Relaxed structures: amorphous Co62B23Mo15

A learned potential made each cell by melting and quenching, and DFT then relaxed it at 0 K.

A cell of the glass, with its volume free (B23Co61Mo15), relaxed in r2SCAN:
99
Lattice="10.072 0 0 0 10.072 0 0 0 10.072" pbc="T T T"
Co 4.341 3.237 0.048
B 4.72 0.834 0.234
Co 0.496 1.516 0.246
Co 9.489 7.396 0.186
B 5.442 5.133 0.319
B 1.773 9.978 0.284
Co 6.974 3.865 0.505
Co 3.268 5.841 0.551
Co 1.72 7.889 0.636
Co 1.985 3.71 0.822
Co 9.458 3.415 0.868
Co 3.628 9.329 0.916
Co 8.024 1.505 1.022
Co 3.059 1.568 0.986
Mo 5.224 7.346 1.008
Mo 9.707 9.462 1.353
Co 9.028 5.585 1.692
Co 7.769 7.772 1.728
Mo 6.163 9.757 1.702
Co 5.651 2.117 1.821
B 1.175 2.258 1.941
Co 6.622 5.67 2.102
Mo 4.594 4.282 2.287
Co 1.679 0.346 2.364
Mo 1.803 5.72 2.653
B 4.359 8.671 2.716
Co 9.566 1.476 2.831
Mo 7.892 3.589 2.911
Co 0.469 3.801 2.871
Co 10.031 7.488 2.92
B 7.261 1.342 2.992
Co 2.355 8.228 3.023
Co 3.929 0.548 3.07
Co 2.774 2.715 3.054
Co 4.108 6.462 3.135
Co 6.034 7.784 3.389
Mo 8.27 9.31 3.744
Co 8.04 6.47 3.774
Co 5.85 2.796 4.15
B 1.988 1.156 4.248
Co 6.028 0.22 4.276
Co 0.664 9.55 4.319
B 9.52 3.054 4.49
Co 5.916 5.313 4.52
Co 3.554 4.301 4.612
B 1.016 7.525 4.644
Mo 0.013 5.347 4.715
Co 8.084 1.621 4.804
Co 4.039 8.832 4.793
B 0.122 1.411 4.904
Co 1.487 3.058 5.092
Co 2.627 6.525 5.097
B 4.623 6.779 5.053
Mo 4.065 1.485 5.328
Co 7.816 4.027 5.369
Mo 6.6 7.795 5.646
B 8.024 6.017 5.702
Co 9.292 7.765 5.718
B 7.425 9.998 5.837
B 5.299 3.735 5.902
Co 9.398 0.093 6.324
B 0.929 6.686 6.293
Mo 1.749 0.891 6.505
Co 1.675 8.501 6.52
Co 9.51 2.671 6.613
Mo 6.645 2.119 6.722
Co 4.17 5.314 6.652
Co 5.606 9.819 6.68
Co 1.573 4.885 6.78
B 3.618 9.851 6.769
Co 3.383 3.125 6.883
Co 6.563 5.351 7.02
Mo 4.137 7.741 7.053
B 1.414 2.922 7.239
Co 9.152 5.191 7.256
B 7.913 6.888 7.286
Co 7.861 8.874 7.649
B 6.269 7.388 7.83
Co 9.961 7.131 8.075
B 6.723 0.371 8.179
Co 4.423 1.265 8.174
B 0.431 1.691 8.175
Co 5.394 3.776 8.208
Co 7.889 3.603 8.414
Co 2.22 6.775 8.366
Co 8.583 1.28 8.631
Co 2.813 9.395 8.617
Co 2.83 4.468 8.736
Mo 0.333 9.51 8.697
Co 0.363 3.691 8.784
Co 4.806 6.214 8.788
Co 2.361 2.055 8.903
Co 5.402 9.066 9.07
Co 6.306 1.729 9.524
Mo 7.322 6.357 9.547
B 3.628 7.782 9.544
B 8.979 4.937 9.667
Co 7.75 9.42 9.914
Co 0.894 5.63 10.069

A cell of the glass, with its volume free (B23Co63Mo15), relaxed in r2SCAN:
101
Lattice="10.1262 0 0 0 10.1262 0 0 0 10.1262" pbc="T T T"
Co 6.34 7.66 0.094
B 9.457 9.961 0.173
Co 8.901 8.057 0.425
Co 0.476 6.233 0.537
Mo 6.933 0.061 0.618
Co 1.401 1.194 0.749
Co 9.025 1.719 0.709
Co 6.489 2.568 0.677
B 2.557 2.857 0.7
Co 0.371 3.816 0.657
Co 2.607 4.789 0.697
Mo 4.14 1.302 0.794
Co 2.699 7.075 0.75
Co 2.887 9.41 0.758
Mo 8.073 5.88 1.068
Co 4.936 6.066 1.346
Co 5.019 8.998 1.696
B 6.397 4.39 1.827
Co 0.832 8.848 1.773
B 8.923 9.661 1.83
Co 4.489 3.545 1.888
B 10.098 2.584 2.161
Co 8.322 3.624 2.188
B 1.401 6.841 2.321
Co 7.334 8.092 2.278
Co 1.965 2.954 2.621
Co 9.531 7.137 2.596
Co 3.097 8.071 2.816
Co 0.471 0.774 2.921
Co 5.337 1.266 2.874
Co 2.843 0.336 2.998
Mo 7.966 1.288 3.021
Mo 0.201 4.989 3.063
B 5.299 5.003 3.138
Mo 3.056 5.441 3.117
Co 7.29 5.621 3.435
Co 5.319 7.195 3.353
B 4.509 9.317 3.671
Co 6.362 3.346 3.832
Mo 9.111 8.993 4.019
Co 6.439 9.504 3.989
Co 9.927 2.813 4.104
B 8.297 3.997 4.217
B 7.171 7.458 4.309
Mo 3.855 3.205 4.412
Mo 1.362 7.259 4.541
B 6.424 1.443 4.749
B 3.719 6.997 4.672
B 9.565 1.018 4.796
Co 1.888 1.706 4.836
Co 9.12 6.547 4.92
Co 1.594 4.095 4.984
B 7.852 0.386 5.096
Co 5.095 5.339 5.141
Mo 4.382 0.813 5.241
Co 3.125 8.875 5.171
Co 0.964 9.767 5.267
B 2.905 5.568 5.363
Co 5.363 8.059 5.543
B 6.981 4.265 5.554
Co 8.004 2.373 5.657
Co 9.433 4.409 5.836
Co 7.67 8.504 5.97
Co 7.179 6.199 6.126
B 2.457 0.25 6.517
Co 5.638 2.885 6.488
Co 1.087 5.897 6.546
Co 9.893 8.089 6.496
Co 6.492 0.321 6.63
Co 9.112 0.318 6.641
Mo 0.416 2.4 6.762
Co 3.674 6.849 6.794
Co 3.152 2.17 6.982
Co 3.269 4.472 7.035
B 9.105 6.033 7.02
Co 1.963 8.34 7.298
Co 4.294 9.572 7.339
B 0.83 9.99 7.314
Co 7.781 4.107 7.473
Co 5.617 5.072 7.532
Mo 5.915 7.689 7.852
Co 9.985 4.668 8.386
Mo 8.361 8.981 8.404
Mo 7.816 1.599 8.466
Co 0.049 7.039 8.534
B 6.32 9.79 8.594
Co 2.545 0.52 8.66
Co 5.269 1.372 8.671
B 6.325 3.261 8.658
Co 2.055 5.801 8.713
Co 7.875 6.335 8.666
Co 0.077 0.868 8.822
Co 1.719 2.958 8.915
B 9.807 2.755 9.082
Co 3.474 8.159 9.051
Mo 4.129 3.441 9.233
Co 4.272 6.029 9.169
Co 1.005 8.874 9.511
B 4.867 9.557 9.633
Co 8.263 3.846 9.791
Co 6.191 4.921 9.88

A cell of the glass, with its volume free (B23Co61Mo15), relaxed in r2SCAN:
99
Lattice="10.0562 0 0 0 10.0562 0 0 0 10.0562" pbc="T T T"
Co 2.702 5.849 0.081
Co 4.831 0.397 0.179
Co 3.152 1.958 0.181
Co 4.874 5.436 0.428
Co 8.655 4.93 0.583
Co 0.882 1.686 0.716
Co 7.588 2.661 0.883
Co 6.674 6.657 0.954
Co 8.825 7.714 0.997
B 9.507 3.098 1.177
B 1.28 5.233 1.187
Co 3.381 3.953 1.35
Mo 1.725 7.765 1.476
Co 0.33 9.76 1.602
Co 6.606 0.555 1.704
B 3.758 6.737 1.654
Co 4.672 8.594 1.719
B 8.323 9.537 1.841
Co 2.827 0.138 2.016
B 2.564 2.194 2.119
Mo 6.244 4.257 2.142
Co 4.7 2.047 2.203
Co 1.038 3.59 2.226
Co 8.899 1.353 2.426
Co 10.047 5.918 2.459
Co 6.804 8.379 2.55
Co 8.615 3.956 2.897
Co 2.461 5.621 2.863
Co 7.853 6.298 2.867
Co 5.183 6.33 3.009
Mo 9.435 8.294 3.405
B 1.422 9.444 3.388
Co 4.976 0.047 3.514
Co 1.267 1.468 3.476
Co 6.764 2.142 3.519
B 3.299 1.41 3.649
Co 3.18 3.459 3.736
B 9.606 2.554 3.803
Mo 3.205 7.869 3.794
B 1.037 6.711 3.904
B 5.409 8.154 4.04
Co 7.464 9.901 4.196
B 7.33 5.113 4.3
B 3.823 5.414 4.341
Co 5.53 4.263 4.539
Mo 0.872 4.067 4.615
Co 7.066 7.397 4.915
Co 4.709 1.989 5.003
Co 2.767 10.022 5.009
Co 1.118 8.337 5.149
Mo 9.655 0.853 5.177
Co 9.296 6.068 5.157
Co 2.152 6.133 5.442
Mo 8.143 3.302 5.454
Co 4.792 6.723 5.565
Co 8.96 8.585 5.782
Co 5.22 9.389 5.768
Co 6.764 1.386 5.944
Mo 2.23 2.116 5.901
B 7.308 9.545 6.245
Mo 3.726 4.243 6.317
B 5.81 3.179 6.374
B 0.816 5.04 6.592
Mo 6.718 5.309 6.649
B 8.217 6.966 6.828
Co 0.082 3.052 6.919
Mo 3.054 7.997 6.992
Co 0.871 9.824 7.136
B 2.868 0.27 7.18
Mo 0.364 7.239 7.339
Co 6.284 7.863 7.341
Co 8.806 1.18 7.473
B 1.85 3.725 7.524
Mo 4.486 1.777 7.736
Mo 9.026 4.928 7.887
Co 2.159 5.699 7.92
B 5.304 3.947 7.993
Co 4.597 5.969 8.034
Co 8.468 8.959 8.002
Co 6.618 0.285 8.061
Co 7.073 2.789 8.074
Co 4.567 9.381 8.154
Co 1.692 1.823 8.358
Co 3.415 3.879 8.884
B 0.185 0.582 8.978
Co 8.037 6.892 8.97
B 5.972 6.856 9.122
B 1.994 7.48 9.113
Co 9.307 2.614 9.228
Co 6.766 4.797 9.276
Co 0.184 8.646 9.422
Mo 2.391 9.71 9.453
B 6.659 1.391 9.697
Co 1.152 3.915 9.681
Co 4.077 7.737 9.744
Co 0.324 6.265 9.787
Co 6.569 8.76 9.884
Co 8.461 0.352 10.018
Co 5.341 2.944 10.033

A cell of the glass, with its volume free (B23Co63Mo15), relaxed in r2SCAN:
101
Lattice="10.1215 0 0 0 10.1215 0 0 0 10.1215" pbc="T T T"
Co 8.697 4.481 0.013
Co 9.333 0.241 0.144
Co 2.331 2.381 0.236
Co 1.697 8.286 0.46
Co 9.714 6.719 0.596
B 3.643 7.924 0.721
Co 3.4 0.198 0.907
Mo 5.098 2.233 0.876
B 6.361 6.83 1.104
B 9.645 8.633 1.147
Mo 7.295 0.557 1.314
B 7.057 3.457 1.298
Co 3.477 4.254 1.301
Co 5.404 8.822 1.309
Mo 1.084 0.477 1.567
B 9.912 5.013 1.679
Co 4.495 6.439 1.845
Co 7.862 5.439 1.929
Co 8.829 2.973 2.048
Co 1.196 3.518 2.006
Mo 1.819 6.113 2.064
Co 7.699 7.913 2.186
B 0.945 8.395 2.349
Co 5.634 4.358 2.426
Co 2.798 1.989 2.538
Co 3.085 8.557 2.571
B 6.336 6.344 2.841
Co 9.404 9.561 2.939
Mo 4.733 0.429 2.995
B 8.472 1.206 3.108
B 4.636 2.75 3.116
Co 9.697 6.836 3.073
Co 6.684 2.202 3.262
Co 0.258 1.719 3.634
Co 5.414 8.023 3.593
Co 7.018 9.699 3.635
Co 3.28 4.365 3.73
B 1.435 7.622 3.826
Mo 10.068 4.384 3.906
Co 7.538 4.332 3.998
B 1.777 2.938 4.057
Co 3.361 6.784 4.06
B 8.605 2.618 4.244
Mo 1.653 9.866 4.221
Co 7.602 6.89 4.442
Co 5.451 5.759 4.519
Co 3.483 1.823 4.731
Co 5.33 3.483 4.951
Co 1.288 6.002 5.034
Co 9.713 8.195 4.993
Co 4 9.39 5.12
Mo 8.607 0.516 5.288
Co 5.841 1.119 5.285
B 4.776 7.417 5.426
B 0.596 1.042 5.666
B 6.76 4.919 5.708
Co 2.168 3.758 5.825
Co 2.33 7.893 5.848
Co 6.395 8.83 5.84
Co 9.94 2.815 5.866
Co 8.752 5.246 6.003
B 8.465 7.175 6.246
Co 3.772 5.552 6.272
Mo 7.526 2.905 6.444
B 0.487 4.67 6.434
Co 2.294 1.109 6.62
Co 4.045 2.714 6.751
Co 0.717 9.383 6.769
Co 0.248 6.963 6.965
Co 4.739 0.251 7.162
B 2.859 9.446 7.239
Co 7.006 0.644 7.319
Co 5.669 4.371 7.337
Mo 6.57 6.613 7.264
Co 4.376 7.901 7.25
Co 8.385 8.768 7.35
Mo 9.536 1.14 7.838
Co 1.837 5.391 7.752
Co 1.524 2.849 8.011
Co 9.512 3.87 8.013
B 6.156 8.811 7.976
B 4.479 5.968 8.219
Co 2.066 7.843 8.186
B 7.562 4.543 8.284
Co 5.589 2.296 8.391
Co 8.776 6.259 8.444
Co 3.536 1.323 8.79
Mo 3.677 3.949 8.889
Co 1.506 0.213 9.018
Co 10.017 8.464 8.977
B 7.821 10.115 8.993
Co 3.716 9.076 9.177
Mo 7.687 2.342 9.428
B 1.027 6.606 9.359
Co 5.779 0.111 9.473
Co 5.302 7.359 9.492
Co 3.085 6.259 9.818
Mo 7.623 8.095 9.814
Mo 5.961 4.936 9.907
Co 1.087 4.649 9.964
Co 0.081 2.451 10.062
